CsMgBeF5 (P1)

This crystal was derived from CsBe2Cl5 (C2; itself a constructed crystal) by replacing 50% of the Be by Mg in an ordered pattern, then replacing Cl by F.

HSE06: hybrid DFT (our DFT code), gave the structure
r2SCAN: meta-GGA DFT (our DFT code), relaxed for itself
PET-MAD-S 1.6: machine-learned potential, relaxed for itself

Computing times, on virtual CPUs of a shared AMD EPYC server
Method | k-points | One run
HSE06 (our DFT code) | 4×4×3 | 78 s on 1 CPU
r2SCAN (our DFT code) | 6×6×4 | 81 s on 1 CPU
MS2 (VASP) | 6×6×4 | not given
DD-RSH-CAM (our DFT code) | 3×3×2 | 51 s on 1 CPU
HSE06+BSE (VASP) | 5×5×4 | not given
PET-MAD-S 1.6 | n/a | under 1 s on 1 CPU
One run is the wall time to compute the 8-atom cell from scratch, at fixed geometry with those k-points, plus any analysis of its bands, orbitals and charges, which differs between methods. One run of DD-RSH-CAM (our DFT code) leaves out the run for its permittivity. Semilocal runs correct the energies, forces and stresses of HSE06 (our DFT code) for a coarse k-mesh, and a single run's time leaves them out. The time of a method with +BSE in its name includes its semilocal bands and screening, but not the run whose gap it borrows.

The HSE06 k-mesh is coarse, which can put its gap about 0.05 eV off.

The crystal is triclinic, P1 (No. 1), with a = 5.006 Å, b = 5.008 Å, c = 7.035 Å, α = 91.0°, β = 91.3°, γ = 119.3°. Its sites are Mg (0.669, 0.461, 0.414); Be (0.330, 0.794, 0.600); F (0.024, 0.785, 0.533), (0.684, 0.428, 0.156), (0.337, 0.746, 0.809), (0.600, 0.112, 0.546), (0.352, 0.542, 0.477); Cs (0.004, 0.103, 0.964). Cs has 8 F at 3.05 to 3.55 Å; Mg has 4 F at 1.83 to 1.88 Å; Be has 4 F at 1.50 to 1.57 Å.

Property | HSE06 | r2SCAN | PET-MAD-S 1.6
Band gap (eV) | 8.22 | 7.01 | n/a
Formation energy (eV/atom) | −3.358 | −3.451 | −3.473
Volume per atom (Å³) | 19.21 | 18.18 | 18.00
Bulk modulus (GPa) | n/a | n/a | 16
Harmonic-mean electron mass (m_e) | n/a | 0.591 | n/a
Shear modulus (GPa) | n/a | n/a | 8

In HSE06 the gap is nearly direct. The hybrid DD-RSH-CAM in our DFT code disagrees on the band gap, giving 13.18 eV. TASK in the program GPAW has no result, as it didn't converge within the allowed steps. Excitons were added by the Bethe-Salpeter equation (HSE06+BSE, in VASP), on PBEsol bands moved rigidly to the gap of HSE06. In tests, such excitons' binding energies lay up to 35% above those of published calculations. The ions are held still. In a polar crystal their screening weakens the real binding, at times severalfold if it is well under 1 eV. The equation's k-mesh and limited bands can put its refractive index 5% off, or 10% near the absorption edge. HSE06's gap is often 1 to 3 eV too narrow in a wide-gap crystal, and about 1 eV in a thin film, which puts the excitons too low by as much, and an index up to 15% too high. In HSE06+BSE, the lowest direct exciton's binding energy is 2.35 eV, the lowest bright exciton's energy is 5.89 eV and the mean refractive index at 589 nm is 1.41. The binding energy counts from the smallest direct gap, and that exciton is bright.

At 0 K, HSE06 finds no imaginary vibration at the zone centre.